Relaxed crystal structures

CaZn3Ti4O12 (Im-3), relaxed in r2SCAN:
{"group": "Im-3", "cell": {"a": 7.435}, "sites": [["Ca", "2a", 0, 0, 0], ["Zn", "6b", 0, 0.5, 0.5], ["Ti", "8c", 0.25, 0.25, 0.25], ["O", "24g", 0, 0.1842, 0.3002]]}

CaZn3Al2Ta2O12 (Pn-3), relaxed in r2SCAN:
{"group": "Pn-3", "origin": 2, "cell": {"a": 7.416}, "sites": [["Ca", "2a", 0.25, 0.25, 0.25], ["Zn", "6d", 0.25, 0.75, 0.75], ["Al", "4b", 0, 0, 0], ["Ta", "4c", 0.5, 0.5, 0.5], ["O", "24h", 0.2446, 0.4368, 0.5488]]}

LaZn3AlTi3O12 (R-3), relaxed in r2SCAN:
{"group": "R-3", "cell": {"a": 10.494, "c": 6.62}, "sites": [["La", "3a", 0, 0, 0], ["Al", "3b", 0, 0, 0.5], ["Zn", "9d", 0.5, 0, 0.5], ["Ti", "9e", 0.5, 0, 0], ["O", "18f", 0.1434, 0.1432, 0.3251], ["O", "18f", 0.0525, 0.2857, 0.091]]}

LaZn3AlTi3O12 (R-3), relaxed in r2SCAN:
{"group": "R-3", "cell": {"a": 10.53, "c": 6.428}, "sites": [["La", "3a", 0, 0, 0], ["Al", "3b", 0, 0, 0.5], ["Ti", "9d", 0.5, 0, 0.5], ["Zn", "9e", 0.5, 0, 0], ["O", "18f", 0.1604, 0.1367, 0.3247], ["O", "18f", 0.0374, 0.2604, 0.0756]]}

MgZn4Al6TiO16 (R-3m), relaxed in r2SCAN:
{"group": "R-3m", "cell": {"a": 5.748, "c": 28.557}, "sites": [["Mg", "3a", 0, 0, 0], ["Ti", "3b", 0, 0, 0.5], ["Al", "18h", 0.1643, -0.1643, 0.0818], ["Zn", "6c", 0, 0, 0.1871], ["Zn", "6c", 0, 0, 0.6877], ["O", "6c", 0, 0, 0.1187], ["O", "6c", 0, 0, 0.6172], ["O", "18h", -0.1532, 0.1532, 0.0476], ["O", "18h", -0.1491, 0.1491, 0.5443]]}

MgZn10Al18HfO40 (C2/m), relaxed in r2SCAN:
{"group": "C2/m", "cell": {"a": 10.022, "b": 5.74, "c": 23.751, "beta": 97.82}, "sites": [["Mg", "2a", 0, 0, 0], ["Hf", "2c", 0, 0, 0.5], ["Al", "4f", 0.25, 0.25, 0.5], ["Al", "4i", 0.1972, 0, 0.0993], ["Al", "8j", 0.9487, 0.2487, 0.0993], ["Al", "4i", 0.3955, 0, 0.1979], ["Al", "4i", 0.5938, 0, 0.2963], ["Al", "8j", 0.3441, 0.2503, 0.2969], ["Al", "4i", 0.7879, 0, 0.3957], ["Zn", "4i", 0.6753, 0, 0.0255], ["Zn", "4i", 0.7194, 0, 0.169], ["Zn", "4i", 0.0708, 0, 0.2224], ["Zn", "4i", 0.1171, 0, 0.3675], ["Zn", "4i", 0.4736, 0, 0.42], ["O", "4i", 0.8651, 0, 0.0578], ["O", "8j", 0.095, 0.231, 0.0581], ["O", "4i", 0.3518, 0, 0.0595], ["O", "4i", 0.5261, 0, 0.1496], ["O", "8j", 0.3077, 0.2194, 0.1493], ["O", "4i", 0.0455, 0, 0.1427], ["O", "4i", 0.2654, 0, 0.2541], ["O", "8j", 0.4875, 0.2236, 0.254], ["O", "4i", 0.7486, 0, 0.2585], ["O", "4i", 0.9228, 0, 0.3481], ["O", "8j", 0.7018, 0.2197, 0.3466], ["O", "4i", 0.4416, 0, 0.3404], ["O", "4i", 0.667, 0, 0.4539], ["O", "8j", 0.881, 0.2312, 0.4499], ["O", "4i", 0.1612, 0, 0.4562]]}

LaAgZn6Al4Ta4O24 (P23), relaxed in r2SCAN:
{"group": "P23", "cell": {"a": 7.442}, "sites": [["Ag", "1a", 0, 0, 0], ["La", "1b", 0.5, 0.5, 0.5], ["Zn", "3c", 0, 0.5, 0.5], ["Zn", "3d", 0.5, 0, 0], ["Ta", "4e", 0.243, 0.243, 0.243], ["Al", "4e", 0.7504, 0.7504, 0.7504], ["O", "12j", 0.9929, 0.1915, 0.3054], ["O", "12j", 0.5032, 0.3128, 0.2022]]}

YZn3AlTi3O12 (R-3), relaxed in r2SCAN:
{"group": "R-3", "cell": {"a": 10.441, "c": 6.39}, "sites": [["Y", "3a", 0, 0, 0], ["Al", "3b", 0, 0, 0.5], ["Ti", "9d", 0.5, 0, 0.5], ["Zn", "9e", 0.5, 0, 0], ["O", "18f", 0.1579, 0.1354, 0.3205], ["O", "18f", 0.0377, 0.2574, 0.0756]]}
